Relaxed structures: amorphous Be0.8Zr0.2O1.2 on GaN

The learned potential PET-MAD made the insulator by melting and quenching. DFT then relaxed each cell, the stacks only partly.

A periodic stack with two interfaces, and hydrogen caps where the channel is cut (Be52Ga120H18N120O87Zr13), relaxed in r2SCAN:
410
Lattice="9.5674 5.5237 0 -9.5674 5.5237 0 0 0 45.1098" pbc="T T T"
Ga -4.74 2.758 0.027
Ga -9.431 5.527 0.015
Ga 3.235 5.509 0.035
Ga 6.505 5.538 0.013
Ga -4.738 8.284 0.019
Ga -3.119 5.495 0.082
Ga -1.52 8.307 0.065
N -3.148 1.841 0.649
N -7.871 4.552 0.589
N -4.749 4.619 0.643
N -1.532 4.565 0.65
N 4.87 4.617 0.608
N 3.229 7.343 0.637
N -6.37 7.368 0.579
N -3.133 7.375 0.639
N 0.052 1.813 0.673
N 1.61 4.641 0.65
N 0.044 7.349 0.658
N -1.491 10.147 0.694
Ga -3.183 1.842 2.59
Ga 0.004 1.836 2.599
Ga 3.183 1.838 2.561
Ga -4.787 4.607 2.59
Ga -1.58 4.595 2.598
Ga 1.591 4.61 2.591
Ga 4.798 4.609 2.583
Ga -3.181 7.37 2.597
Ga 0.011 7.362 2.592
Ga 3.188 7.364 2.584
Ga -1.58 10.134 2.613
Ga 1.611 10.116 2.564
N 0 0 3.237
N -4.784 2.762 3.237
N -1.595 2.762 3.237
N 1.595 2.762 3.237
N 4.784 2.762 3.237
N -6.378 5.524 3.237
N -3.189 5.524 3.237
N 0 5.524 3.237
N 3.189 5.524 3.237
N 6.378 5.524 3.237
N -1.595 8.286 3.237
N 1.595 8.286 3.237
Ga 0 0 5.194
Ga -4.784 2.762 5.194
Ga -1.595 2.762 5.194
Ga 1.595 2.762 5.194
Ga 4.784 2.762 5.194
Ga -6.378 5.524 5.194
Ga -3.189 5.524 5.194
Ga 0 5.524 5.194
Ga 3.189 5.524 5.194
Ga 6.378 5.524 5.194
Ga -1.595 8.286 5.194
Ga 1.595 8.286 5.194
N -3.189 1.841 5.835
N 0 1.841 5.835
N 3.189 1.841 5.835
N -7.973 4.603 5.835
N -4.784 4.603 5.835
N -1.595 4.603 5.835
N 1.595 4.603 5.835
N 4.784 4.603 5.835
N 7.973 4.603 5.835
N -3.189 7.365 5.835
N 0 7.365 5.835
N 3.189 7.365 5.835
Ga -3.189 1.841 7.792
Ga 0 1.841 7.792
Ga 3.189 1.841 7.792
Ga -7.973 4.603 7.792
Ga -4.784 4.603 7.792
Ga -1.595 4.603 7.792
Ga 1.595 4.603 7.792
Ga 4.784 4.603 7.792
Ga 7.973 4.603 7.792
Ga -3.189 7.365 7.792
Ga 0 7.365 7.792
Ga 3.189 7.365 7.792
N 0 0 8.432
N -4.784 2.762 8.432
N -1.595 2.762 8.432
N 1.595 2.762 8.432
N 4.784 2.762 8.432
N -6.378 5.524 8.432
N -3.189 5.524 8.432
N 0 5.524 8.432
N 3.189 5.524 8.432
N 6.378 5.524 8.432
N -1.595 8.286 8.432
N 1.595 8.286 8.432
Ga 0 0 10.389
Ga -4.784 2.762 10.389
Ga -1.595 2.762 10.389
Ga 1.595 2.762 10.389
Ga 4.784 2.762 10.389
Ga -6.378 5.524 10.389
Ga -3.189 5.524 10.389
Ga 0 5.524 10.389
Ga 3.189 5.524 10.389
Ga 6.378 5.524 10.389
Ga -1.595 8.286 10.389
Ga 1.595 8.286 10.389
N -3.189 1.841 11.029
N 0 1.841 11.029
N 3.189 1.841 11.029
N -7.973 4.603 11.029
N -4.784 4.603 11.029
N -1.595 4.603 11.029
N 1.595 4.603 11.029
N 4.784 4.603 11.029
N 7.973 4.603 11.029
N -3.189 7.365 11.029
N 0 7.365 11.029
N 3.189 7.365 11.029
H -3.189 1.841 12.049
H 0 1.841 12.049
H 3.189 1.841 12.049
H -7.973 4.603 12.049
H -1.595 4.603 12.049
H 4.784 4.603 12.049
H -3.189 7.365 12.049
H 0 7.365 12.049
H 3.189 7.365 12.049
H -3.189 1.841 16.009
H 0 1.841 16.009
H 3.189 1.841 16.009
H -7.973 4.603 16.009
H -1.595 4.603 16.009
H 4.784 4.603 16.009
H -3.189 7.365 16.009
H 0 7.365 16.009
H 3.189 7.365 16.009
N -3.189 1.841 17.029
N 0 1.841 17.029
N 3.189 1.841 17.029
N -7.973 4.603 17.029
N -4.784 4.603 17.029
N -1.595 4.603 17.029
N 1.595 4.603 17.029
N 4.784 4.603 17.029
N 7.973 4.603 17.029
N -3.189 7.365 17.029
N 0 7.365 17.029
N 3.189 7.365 17.029
Ga 0 0 17.669
Ga -4.784 2.762 17.669
Ga -1.595 2.762 17.669
Ga 1.595 2.762 17.669
Ga 4.784 2.762 17.669
Ga -6.378 5.524 17.669
Ga -3.189 5.524 17.669
Ga 0 5.524 17.669
Ga 3.189 5.524 17.669
Ga 6.378 5.524 17.669
Ga -1.595 8.286 17.669
Ga 1.595 8.286 17.669
N 0 0 19.626
N -4.784 2.762 19.626
N -1.595 2.762 19.626
N 1.595 2.762 19.626
N 4.784 2.762 19.626
N -6.378 5.524 19.626
N -3.189 5.524 19.626
N 0 5.524 19.626
N 3.189 5.524 19.626
N 6.378 5.524 19.626
N -1.595 8.286 19.626
N 1.595 8.286 19.626
Ga -3.189 1.841 20.266
Ga 0 1.841 20.266
Ga 3.189 1.841 20.266
Ga -7.973 4.603 20.266
Ga -4.784 4.603 20.266
Ga -1.595 4.603 20.266
Ga 1.595 4.603 20.266
Ga 4.784 4.603 20.266
Ga 7.973 4.603 20.266
Ga -3.189 7.365 20.266
Ga 0 7.365 20.266
Ga 3.189 7.365 20.266
N -3.189 1.841 22.223
N 0 1.841 22.223
N 3.189 1.841 22.223
N -7.973 4.603 22.223
N -4.784 4.603 22.223
N -1.595 4.603 22.223
N 1.595 4.603 22.223
N 4.784 4.603 22.223
N 7.973 4.603 22.223
N -3.189 7.365 22.223
N 0 7.365 22.223
N 3.189 7.365 22.223
Ga 0 0 22.863
Ga -4.784 2.762 22.863
Ga -1.595 2.762 22.863
Ga 1.595 2.762 22.863
Ga 4.784 2.762 22.863
Ga -6.378 5.524 22.863
Ga -3.189 5.524 22.863
Ga 0 5.524 22.863
Ga 3.189 5.524 22.863
Ga 6.378 5.524 22.863
Ga -1.595 8.286 22.863
Ga 1.595 8.286 22.863
N 0 0 24.82
N -4.784 2.762 24.82
N -1.595 2.762 24.82
N 1.595 2.762 24.82
N 4.784 2.762 24.82
N -6.378 5.524 24.82
N -3.189 5.524 24.82
N 0 5.524 24.82
N 3.189 5.524 24.82
N 6.378 5.524 24.82
N -1.595 8.286 24.82
N 1.595 8.286 24.82
Ga -4.794 4.603 25.434
Ga 0.016 1.839 25.47
Ga 3.189 1.855 25.472
Ga -1.594 4.613 25.487
Ga 1.576 4.595 25.462
Ga 4.789 4.601 25.46
Ga 7.965 4.621 25.495
Ga -3.183 7.357 25.485
Ga -0.017 7.358 25.474
Ga 3.17 7.37 25.453
Ga 6.363 7.361 25.46
Ga 1.586 10.125 25.459
N 0.031 1.85 27.422
N 3.187 1.885 27.439
N -4.884 4.603 27.351
N 1.512 4.577 27.401
N 4.761 4.595 27.402
N -3.185 7.324 27.446
N -0.102 7.35 27.417
N 3.071 7.362 27.39
N 6.291 7.384 27.407
N 1.543 10.136 27.417
N -1.622 4.606 27.458
N 7.924 4.692 27.468
Ga 3.106 5.48 27.939
Ga -1.636 2.74 27.95
Ga -6.435 5.56 27.972
Ga -4.744 8.292 28.049
Ga 4.684 8.3 28.007
Ga -0.005 0.039 28.09
Ga 1.597 2.787 28.144
Ga -3.258 5.455 28.096
Ga -0.033 5.528 28.14
Ga -1.64 8.342 28.108
Ga 1.459 8.289 28.051
Ga 6.282 5.571 28.151
O -1.466 2.415 29.712
O -3.748 4.606 29.691
O 3.086 5.469 29.769
O 4.137 8.012 29.833
O 0.765 8.489 29.793
O -6.555 5.678 29.876
O 5.658 5.837 29.919
O -4.421 8.111 29.893
O -1.805 8.939 29.895
O 1.912 2.789 30.016
O 0.283 5.457 29.996
O -9.409 5.569 30.065
Be 4.226 6.442 30.084
O -2.133 6.448 30.341
Be -0.413 9.476 30.443
Be -2.851 7.904 30.549
Be -0.81 1.295 30.664
Be 1.813 5.548 30.714
Be -1.39 3.34 30.903
Zr -5.396 4.22 30.931
Be -3.006 5.278 30.909
Be -7.903 5.505 30.882
Be -0.713 6.225 30.932
Be 1.675 8.226 30.983
Zr -5.966 7.564 31.105
Be 1.048 3.256 31.309
Be 6.28 5.597 31.303
O 2.111 6.904 31.534
O 7.68 6.121 31.553
O 2.005 9.615 31.632
O -0.284 2.577 31.742
O -4.473 6.014 31.677
O -2.341 4.085 31.814
O 1.615 4.496 32.022
O -7.536 6.582 32.043
O -2.902 8.044 32.23
O -0.548 9.444 32.295
O -0.445 6.753 32.388
Be -1.306 8.042 32.48
O 5.581 5.145 32.624
O -5.157 3.571 32.701
Be 8.343 5.341 32.694
Be -3.733 6.764 32.814
O 4.097 2.841 32.902
Be 5.628 3.606 33.118
Be 1.012 9.458 33.056
Zr -1.892 2.646 33.421
Zr 1.504 6.121 33.355
Be -7.87 6.396 33.55
Be 5.175 6.162 33.754
O 1.607 8.192 33.848
O -1.167 0.737 33.922
Be 2.937 3.093 33.983
O 3.563 6.543 34.035
O -8.5 5.112 34.07
O 5.86 7.604 34.119
O -3.654 6.333 34.249
Zr 3.535 8.593 34.313
O 1.964 2.025 34.517
O -3.32 8.894 34.575
O -1.386 3.925 34.733
O 2.74 4.411 34.7
Be 9.423 5.599 34.995
Be -3.085 7.491 35.166
Be 3.757 5.47 35.287
O 0.629 5.814 35.278
Be -4.716 6.008 35.3
Be 6.611 4.576 35.41
O -5.517 4.721 35.449
O 5.373 5.561 35.374
Be 5.767 7.103 35.723
Be 1.07 2.192 35.811
Be 1.719 4.783 35.87
O -1.781 7.24 36.038
O -1.492 10.157 36.059
O 0.15 1.032 36.221
Zr -1.122 5.271 36.178
O 4.419 7.957 36.382
O -2.498 1.735 36.48
Be -4.628 3.942 36.468
O -4.441 7.053 36.477
O 0.97 3.588 36.567
O 3.004 5.74 36.718
Be 8.25 6.158 36.753
Be -1.509 8.688 36.833
O -3.372 4.686 36.924
Be 3.265 7.236 37.254
Be -4.571 8.345 37.319
Be -3.651 6.095 37.433
O -3.187 9.02 37.708
Be -2.376 2.039 37.932
O 3.692 3.316 37.923
Be 3.406 4.828 37.941
Be 0.286 3.512 37.965
O -0.829 4.597 38.106
O -0.833 8.284 38.264
O -1.37 0.861 38.396
O 2.459 7.84 38.413
Be 0.158 0.91 38.619
O -2.92 6.484 38.702
Be -2.378 7.946 38.735
O 0.72 2.364 38.891
Be 6.601 4.516 38.941
O -8.8 5.08 39.063
O -2.75 2.804 39.195
O -6.518 6.221 39.175
O 3.414 5.438 39.281
O 6.035 5.811 39.424
Zr 0.793 8.633 39.436
Zr 2.753 2.483 39.65
Zr -2.449 4.7 39.725
Be 2.832 6.828 39.663
Be 7.231 6.775 39.819
Be -7.618 5.531 40.034
O -2.696 8.898 40.088
Be 4.687 5.807 40.251
O 1.507 6.812 40.553
O 4.086 7.287 40.657
O -4.98 7.736 40.719
Be 5.46 3.46 40.772
O 1.581 3.909 40.949
O -4.322 4.699 40.95
Be -1.78 8.031 41.055
O -0.332 8.48 41.143
O 2.116 9.808 41.07
O 1.549 1.183 41.215
O -1.553 1.315 41.154
O -1.202 4.362 41.232
O 4.833 4.675 41.379
O -2.35 6.647 41.368
Zr -5.706 3.35 41.743
Zr 0.059 2.601 41.782
Zr 1.544 5.537 42.071
Zr -4.428 6.41 42.141
Be -7.844 5.487 42.263
Be -1.649 5.54 42.388
Be -2.154 1.322 42.572
Be 0.175 8.289 42.607
Be 4.282 4.21 42.697
O -6.242 5.508 43.086
Be -1.161 10.225 43.086
O -9.273 5.376 43.206
O -0.194 5.74 43.186
O 1.579 7.928 43.182
O -1.514 2.511 43.294
O 4.803 2.8 43.272
O 3.194 5.194 43.294
O 7.092 5.528 43.325
O 4.753 8.289 43.337
O 1.136 3.104 43.361
O -3.001 5.542 43.37
O -1.15 8.691 43.392
Ga -6.315 5.513 45.019
Ga 1.646 8.217 45.029
Ga -1.533 2.726 45.105
Ga 1.581 2.805 45.094
Ga 0.002 5.533 45.085

A periodic stack with two interfaces, and hydrogen caps where the channel is cut (Be52Ga120H18N120O87Zr13), relaxed in r2SCAN:
410
Lattice="9.5674 5.5237 0 -9.5674 5.5237 0 0 0 45.5183" pbc="T T T"
Ga -1.609 2.735 0.026
Ga 9.517 5.527 0.027
Ga -6.436 5.542 0.072
Ga -3.137 5.541 0.117
Ga -1.557 8.277 0.06
Ga 1.563 8.254 0.243
N 4.736 4.577 0.528
N 3.204 7.354 0.538
N 3.178 1.86 0.646
N 6.314 7.384 0.574
N -0.049 1.82 0.695
N 1.576 4.549 0.673
N -1.574 4.581 0.679
N 7.941 4.613 0.684
N -4.797 4.671 0.665
N 0.018 7.281 0.693
N -3.171 7.387 0.656
N 1.556 10.103 0.659
Ga 4.771 4.595 2.525
Ga -0.005 1.845 2.608
Ga 3.19 1.857 2.583
Ga -7.98 4.611 2.63
Ga -4.785 4.611 2.602
Ga -1.584 4.598 2.609
Ga 1.593 4.595 2.583
Ga 7.967 4.611 2.602
Ga -0.007 7.343 2.636
Ga 3.209 7.349 2.56
Ga -3.193 7.375 2.597
Ga 6.371 7.368 2.557
N 0 0 3.237
N -4.784 2.762 3.237
N -1.595 2.762 3.237
N 1.595 2.762 3.237
N 4.784 2.762 3.237
N -6.378 5.524 3.237
N -3.189 5.524 3.237
N 0 5.524 3.237
N 3.189 5.524 3.237
N 6.378 5.524 3.237
N -1.595 8.286 3.237
N 1.595 8.286 3.237
Ga 0 0 5.194
Ga -4.784 2.762 5.194
Ga -1.595 2.762 5.194
Ga 1.595 2.762 5.194
Ga 4.784 2.762 5.194
Ga -6.378 5.524 5.194
Ga -3.189 5.524 5.194
Ga 0 5.524 5.194
Ga 3.189 5.524 5.194
Ga 6.378 5.524 5.194
Ga -1.595 8.286 5.194
Ga 1.595 8.286 5.194
N -3.189 1.841 5.834
N 0 1.841 5.834
N 3.189 1.841 5.834
N -7.973 4.603 5.834
N -4.784 4.603 5.834
N -1.595 4.603 5.834
N 1.595 4.603 5.834
N 4.784 4.603 5.834
N 7.973 4.603 5.834
N -3.189 7.365 5.834
N 0 7.365 5.834
N 3.189 7.365 5.834
Ga -3.189 1.841 7.791
Ga 0 1.841 7.791
Ga 3.189 1.841 7.791
Ga -7.973 4.603 7.791
Ga -4.784 4.603 7.791
Ga -1.595 4.603 7.791
Ga 1.595 4.603 7.791
Ga 4.784 4.603 7.791
Ga 7.973 4.603 7.791
Ga -3.189 7.365 7.791
Ga 0 7.365 7.791
Ga 3.189 7.365 7.791
N 0 0 8.432
N -4.784 2.762 8.432
N -1.595 2.762 8.432
N 1.595 2.762 8.432
N 4.784 2.762 8.432
N -6.378 5.524 8.432
N -3.189 5.524 8.432
N 0 5.524 8.432
N 3.189 5.524 8.432
N 6.378 5.524 8.432
N -1.595 8.286 8.432
N 1.595 8.286 8.432
Ga 0 0 10.389
Ga -4.784 2.762 10.389
Ga -1.595 2.762 10.389
Ga 1.595 2.762 10.389
Ga 4.784 2.762 10.389
Ga -6.378 5.524 10.389
Ga -3.189 5.524 10.389
Ga 0 5.524 10.389
Ga 3.189 5.524 10.389
Ga 6.378 5.524 10.389
Ga -1.595 8.286 10.389
Ga 1.595 8.286 10.389
N -3.189 1.841 11.029
N 0 1.841 11.029
N 3.189 1.841 11.029
N -7.973 4.603 11.029
N -4.784 4.603 11.029
N -1.595 4.603 11.029
N 1.595 4.603 11.029
N 4.784 4.603 11.029
N 7.973 4.603 11.029
N -3.189 7.365 11.029
N 0 7.365 11.029
N 3.189 7.365 11.029
H -3.189 1.841 12.049
H 0 1.841 12.049
H 3.189 1.841 12.049
H -7.973 4.603 12.049
H -1.595 4.603 12.049
H 4.784 4.603 12.049
H -3.189 7.365 12.049
H 0 7.365 12.049
H 3.189 7.365 12.049
H -3.189 1.841 16.009
H 0 1.841 16.009
H 3.189 1.841 16.009
H -7.973 4.603 16.009
H -1.595 4.603 16.009
H 4.784 4.603 16.009
H -3.189 7.365 16.009
H 0 7.365 16.009
H 3.189 7.365 16.009
N -3.189 1.841 17.029
N 0 1.841 17.029
N 3.189 1.841 17.029
N -7.973 4.603 17.029
N -4.784 4.603 17.029
N -1.595 4.603 17.029
N 1.595 4.603 17.029
N 4.784 4.603 17.029
N 7.973 4.603 17.029
N -3.189 7.365 17.029
N 0 7.365 17.029
N 3.189 7.365 17.029
Ga 0 0 17.669
Ga -4.784 2.762 17.669
Ga -1.595 2.762 17.669
Ga 1.595 2.762 17.669
Ga 4.784 2.762 17.669
Ga -6.378 5.524 17.669
Ga -3.189 5.524 17.669
Ga 0 5.524 17.669
Ga 3.189 5.524 17.669
Ga 6.378 5.524 17.669
Ga -1.595 8.286 17.669
Ga 1.595 8.286 17.669
N 0 0 19.626
N -4.784 2.762 19.626
N -1.595 2.762 19.626
N 1.595 2.762 19.626
N 4.784 2.762 19.626
N -6.378 5.524 19.626
N -3.189 5.524 19.626
N 0 5.524 19.626
N 3.189 5.524 19.626
N 6.378 5.524 19.626
N -1.595 8.286 19.626
N 1.595 8.286 19.626
Ga -3.189 1.841 20.266
Ga 0 1.841 20.266
Ga 3.189 1.841 20.266
Ga -7.973 4.603 20.266
Ga -4.784 4.603 20.266
Ga -1.595 4.603 20.266
Ga 1.595 4.603 20.266
Ga 4.784 4.603 20.266
Ga 7.973 4.603 20.266
Ga -3.189 7.365 20.266
Ga 0 7.365 20.266
Ga 3.189 7.365 20.266
N -3.189 1.841 22.223
N 0 1.841 22.223
N 3.189 1.841 22.223
N -7.973 4.603 22.223
N -4.784 4.603 22.223
N -1.595 4.603 22.223
N 1.595 4.603 22.223
N 4.784 4.603 22.223
N 7.973 4.603 22.223
N -3.189 7.365 22.223
N 0 7.365 22.223
N 3.189 7.365 22.223
Ga 0 0 22.863
Ga -4.784 2.762 22.863
Ga -1.595 2.762 22.863
Ga 1.595 2.762 22.863
Ga 4.784 2.762 22.863
Ga -6.378 5.524 22.863
Ga -3.189 5.524 22.863
Ga 0 5.524 22.863
Ga 3.189 5.524 22.863
Ga 6.378 5.524 22.863
Ga -1.595 8.286 22.863
Ga 1.595 8.286 22.863
N 0 0 24.82
N -4.784 2.762 24.82
N -1.595 2.762 24.82
N 1.595 2.762 24.82
N 4.784 2.762 24.82
N -6.378 5.524 24.82
N -3.189 5.524 24.82
N 0 5.524 24.82
N 3.189 5.524 24.82
N 6.378 5.524 24.82
N -1.595 8.286 24.82
N 1.595 8.286 24.82
Ga 3.181 1.837 25.441
Ga 4.786 4.622 25.427
Ga 7.975 4.614 25.449
Ga 0 1.847 25.476
Ga -7.979 4.61 25.496
Ga -4.764 4.618 25.466
Ga -1.593 4.603 25.473
Ga 1.609 4.594 25.483
Ga -3.18 7.354 25.456
Ga 0 7.351 25.497
Ga 3.18 7.365 25.459
Ga 6.38 7.362 25.461
N 4.799 4.662 27.341
N 0.003 1.87 27.418
N -1.558 4.593 27.399
N 7.983 4.641 27.376
N -4.69 4.654 27.414
N -6.363 7.345 27.367
N -3.162 7.369 27.414
N 3.163 7.388 27.405
N 6.362 7.358 27.415
N -7.981 4.633 27.482
N 1.686 4.561 27.45
N -0.008 7.314 27.49
Ga 4.783 2.797 27.869
Ga -1.614 2.742 28.043
Ga -4.782 2.815 27.963
Ga -6.315 5.53 28.035
Ga 6.384 5.526 28.048
Ga -1.61 8.338 28
Ga -0.032 0.055 28.113
Ga 1.635 2.698 28.108
Ga 0.078 5.413 28.097
Ga 3.234 5.548 28.051
Ga 1.582 8.301 28.085
Ga -3.081 5.563 28.154
O 4.821 3.113 29.628
O -1.938 3.038 29.846
O 4.43 8.391 29.767
O -1.441 8.815 29.827
O -0.502 0.356 29.907
O 1.686 2.263 29.917
O 0.134 4.688 29.851
O 6.343 5.368 29.935
O -6.06 5.463 29.851
O -2.403 5.649 29.938
O 3.567 5.687 29.949
O 1.25 8.249 29.914
Be -1.398 4.483 30.024
Be 4.969 4.496 30.355
Be 7.905 4.895 30.381
Be 4.383 7.004 30.42
Be -0.197 8.015 30.351
Be -5.743 4.101 30.52
Be 0.565 1.211 30.813
Be 1.018 3.563 30.835
Be -6.815 6.588 30.81
Be -4.527 7.734 30.811
Be -1.568 2.352 31.173
Be 2.524 5.665 31.332
Be -1.989 8.429 31.427
Be 1.827 8.396 31.394
Be -2.27 6.282 31.509
O -0.056 2.554 31.596
O -7.977 5.924 31.615
O -0.767 7.278 31.587
O -3.232 7.541 31.6
O -5.716 7.281 31.655
O 5.02 4.18 31.882
O 1.959 4.361 31.864
O 4.58 6.886 31.89
O 3.149 9.22 31.866
O -1.724 9.946 32.02
O 1.952 6.944 32.078
O -2.325 1.832 32.341
Be -7.587 4.775 32.547
O 0.777 9.059 32.467
Zr 6.136 5.775 32.68
Be 0.419 7.355 32.713
Be 3.57 7.791 32.661
O -2.248 5.445 32.816
Be -0.519 9.721 33.032
Be -0.24 2.772 33.15
Be 1.491 4.565 33.342
Zr -4.942 8.117 33.273
O 0.015 4.22 33.648
Be -1.053 5.348 33.89
Be -3.247 5.625 33.976
O -4.718 6.077 34.05
O -7.418 5.116 34.138
O 3.8 7.603 34.14
O 4.792 5.044 34.212
O -0.156 6.886 34.2
O -0.165 1.66 34.255
O 2.867 2.664 34.313
O -3.098 8.365 34.358
O 7.135 5.721 34.519
O 2.311 5.241 34.6
O -0.381 9.49 34.578
Be 3.754 6.121 34.694
Be -5.977 5.542 34.758
Be 1.196 9.513 34.792
Be -1.569 1.394 34.862
Be -1.005 8.093 34.962
O -2.27 5.261 35.22
Zr 1.465 1.52 35.49
Be 2.881 3.815 35.469
Zr 6.128 4.312 35.558
Be 3.592 8.174 35.563
O 1.895 8.514 35.728
Zr 1.397 6.535 35.924
O -2.147 2.154 36.078
O -4.962 3.813 36.151
O -6.483 5.947 36.24
O 4.218 3.834 36.333
O 3.61 6.683 36.309
O 1.675 3.353 36.392
Be -1.566 6.156 36.538
O -1.41 7.785 36.471
O -0.107 5.498 36.636
Zr -2.94 3.893 36.68
O 0.215 1.13 37.049
Be -6.003 4.706 36.992
Be -1.267 1.724 37.421
O 6.291 3.85 37.617
O -2.516 5.649 37.709
Be 4.637 3.615 37.777
Be -2.005 8.397 37.758
Be 3.471 6.495 37.859
O -1.121 3.319 37.978
O 2.009 5.933 38.03
Zr 0.731 4.03 38.063
O -6.221 4.113 38.366
Be 0.806 0.918 38.495
O 7.569 6.265 38.48
Be -5.093 3.126 38.647
O -3.572 3.49 38.76
Be 6.983 4.787 38.86
O 4.404 7.146 38.881
Be 0.959 6.645 39.036
O 1.369 2.293 39.106
O 3.891 3.561 39.102
O 1.009 8.136 39.149
O -8.763 5.089 39.174
O -1.63 8.847 39.227
Be 2.04 9.404 39.256
O -0.049 5.48 39.395
Zr -2.029 4.937 39.62
Be -0.085 9.191 39.628
O 5.907 5.161 39.92
Zr 6.388 7.17 39.931
Be 4.692 4.31 40.223
O -2.55 6.545 40.515
Be -2.328 8.035 40.523
Zr 2.661 2.581 40.748
O -7.083 4.279 40.741
Be -5.795 4.999 40.722
O -1.654 3.261 40.785
Be -8.418 5.091 40.843
O -5.639 6.516 41.161
O -0.057 9.579 41.188
O -4.529 4.33 41.357
O 1.241 1.034 41.601
O 1.202 3.776 41.609
O 4.157 3.764 41.556
O 7.81 6.37 41.659
O -2.832 8.825 41.741
O 5.443 7.245 41.806
Zr -0.356 2.363 42.146
Be -4.636 3.058 42.276
Be 5.325 3.206 42.399
Be 6.5 6.446 42.548
Zr -1.287 9.891 42.649
Zr -4.749 5.716 42.903
Be 1.351 4.701 42.968
Be -8.034 6.377 43.25
Be -1.58 4.598 43.546
O -0.106 5.087 43.645
O 2.566 5.308 43.639
O -4.568 7.771 43.611
O 0.106 0.129 43.712
O 1.302 2.387 43.733
O -1.632 3.001 43.675
O -4.923 3.522 43.694
O 6.569 5.422 43.678
O -6.616 5.721 43.743
O -2.869 5.439 43.769
O -0.946 8.45 43.91
Ga 3.1 5.459 45.332
Ga -4.808 2.866 45.407
Ga -4.782 8.236 45.422
Ga 1.545 2.729 45.507
Ga 0.043 5.464 45.488
Ga 6.347 5.511 45.498
